Relaxed structures: Pnnm FeP2(101) on P4mm BaTiO3(100)

1 cell of FeP2(101) on 2 of BaTiO3(100), with [010] along [011]; the film is strained by +1.6% and +0.1% in the plane and −0.1% along its normal. The learned potential PET-MAD placed the film on the substrate, for up to three pairs of terminations. DFT then relaxed up to 6 Å on each side of the interface, with the rest of the substrate held and the rest of the film rigid, and the same atoms of each slab alone.

The strained slab of Pnnm FeP2(101) alone (20 Fe and 40 P atoms), relaxed in r2SCAN+rVV10:
60
Lattice="3.9762 4.0379 0 -3.9762 4.0379 0 0 0 35.84" pbc="T T F"
P -2.257 3.041 6.982
P 2.825 4.161 6.984
Fe -0.327 2.101 7.309
Fe -0.242 6.237 7.315
P 0.641 4.171 7.532
P -2.267 5.235 7.537
P -1.321 2.126 9.237
P -0.272 7.224 9.241
Fe 0.685 1.162 9.619
Fe 0.67 5.185 9.618
P 1.602 3.183 10.025
P -1.321 4.24 10.023
P -0.388 1.177 11.587
P 0.648 6.259 11.586
Fe -2.388 4.249 11.993
Fe 1.588 4.249 11.993
P -0.403 3.284 12.394
P -1.441 6.272 12.398
P -3.446 4.275 13.96
P 1.567 5.322 13.957
Fe -1.461 3.308 14.365
Fe 2.515 3.308 14.364
P 0.523 2.343 14.766
P -0.514 5.331 14.769
P -2.519 3.334 16.332
P 2.493 4.382 16.328
Fe -0.535 2.368 16.736
Fe -0.535 6.405 16.735
P 0.412 4.39 17.14
P -2.527 5.44 17.137
P -1.593 2.393 18.703
P -0.556 7.479 18.699
Fe 0.392 1.427 19.108
Fe 0.392 5.465 19.107
P 1.339 3.449 19.512
P -1.6 4.499 19.509
P -0.667 1.452 21.075
P 0.37 6.538 21.071
Fe -2.658 4.524 21.479
Fe 1.318 4.524 21.478
P 2.265 2.509 21.883
P -0.674 3.559 21.88
P 0.26 0.512 23.446
P 1.296 5.597 23.442
Fe 2.244 3.583 23.85
Fe -1.732 3.583 23.851
P 0.253 2.618 24.252
P -0.785 5.606 24.255
P -2.804 3.595 25.808
P 2.232 4.659 25.806
Fe -0.833 2.648 26.188
Fe -0.819 6.694 26.19
P 1.155 1.673 26.586
P 0.133 4.675 26.589
P -1.869 2.625 28.344
P 3.182 3.699 28.337
Fe 0.157 1.722 28.478
Fe 0.087 5.679 28.479
P 0.983 3.715 28.811
P -1.885 4.836 28.819

The interface (10 Ba, 20 Fe, 30 O, 40 P and 10 Ti atoms), relaxed in r2SCAN+rVV10:
110
Lattice="3.9762 4.0379 0 -3.9762 4.0379 0 0 0 56" pbc="T T F"
O 0.096 1.929 6.691
O -1.941 3.887 6.713
O 2.035 3.887 6.713
O 0.096 5.967 6.691
Ti -2.064 2.096 6.823
Ti 1.912 2.096 6.823
Ba -0.019 4.047 8.624
Ba 3.957 4.047 8.624
O -1.966 6.004 8.703
O 2.011 6.004 8.703
O 0.048 1.962 10.691
Ti -2.057 2.101 10.709
Ti 1.919 2.101 10.709
O -1.969 3.935 10.693
O 2.007 3.935 10.693
O 0.048 6 10.691
Ba 0 0.013 12.677
Ba 0 4.051 12.677
O -1.988 6.012 12.677
O 1.988 6.012 12.677
O 0 1.974 14.665
Ti -1.988 2.087 14.665
Ti 1.988 2.087 14.665
O -1.988 3.953 14.665
O 1.988 3.953 14.665
O 0 6.012 14.665
Ba 0 0.013 16.653
Ba 0 4.051 16.653
O -1.988 6.012 16.653
O 1.988 6.012 16.653
O 0 1.974 18.641
Ti -1.988 2.087 18.641
Ti 1.988 2.087 18.641
O -1.988 3.953 18.641
O 1.988 3.953 18.641
O 0 6.012 18.641
Ba 0 0.007 20.614
Ba 0.004 4.048 20.614
O -1.985 6.01 20.606
O 1.99 6.009 20.604
O 0.006 1.975 22.627
O -1.982 3.967 22.634
O 1.994 3.961 22.641
O 0.009 6.014 22.635
Ti -1.981 2.078 22.664
Ti 1.986 2.067 22.664
Ba 3.973 4.035 24.539
Ba 0.019 4.058 24.54
O -1.991 6.001 24.554
O 1.999 6.016 24.551
P -1.128 2.256 27.463
P -2.21 5.198 27.459
Fe -0.2 0.312 27.824
Fe -0.298 4.238 27.819
P 1.749 3.355 28.009
P 0.664 6.309 28.006
P -1.267 4.236 29.745
P -0.203 1.274 29.75
Fe 0.751 3.279 30.117
Fe 0.731 7.298 30.117
P 1.666 5.303 30.525
P -1.261 6.355 30.523
P -0.327 3.298 32.085
P -3.269 4.339 32.085
Fe 1.648 2.332 32.492
Fe 1.648 6.37 32.491
P 2.595 4.354 32.896
P -0.344 5.404 32.893
P 0.59 2.357 34.459
P -2.35 3.405 34.455
Fe -1.402 5.429 34.863
Fe 2.574 5.429 34.863
P 0.582 4.464 35.264
P -0.455 7.451 35.268
P -1.424 2.464 36.827
P -2.46 5.455 36.831
Fe -0.475 4.488 37.235
Fe 3.501 4.488 37.234
P 1.509 3.523 37.636
P 0.471 6.511 37.639
P -0.497 1.523 39.198
P -1.534 4.514 39.202
Fe 0.451 3.547 39.606
Fe 0.451 7.585 39.606
P 2.435 2.582 40.007
P 1.398 5.57 40.011
P 0.429 0.582 41.569
P -0.607 3.573 41.573
Fe 1.377 2.606 41.978
Fe 1.377 6.644 41.977
P 2.324 4.629 42.382
P -0.615 5.679 42.379
P 0.319 2.632 43.945
P -2.62 3.679 43.941
Fe -1.672 5.704 44.349
Fe 2.304 5.703 44.349
P 3.251 3.688 44.754
P 0.312 4.738 44.75
P 1.232 1.677 46.307
P -1.684 2.741 46.305
Fe -0.773 4.768 46.686
Fe 3.216 4.777 46.688
P 1.214 3.793 47.084
P 0.192 6.795 47.088
P -0.735 1.782 48.835
P -1.81 4.746 48.843
Fe 0.217 3.842 48.976
Fe 0.146 7.8 48.978
P 2.151 2.918 49.317
P 1.042 5.836 49.309
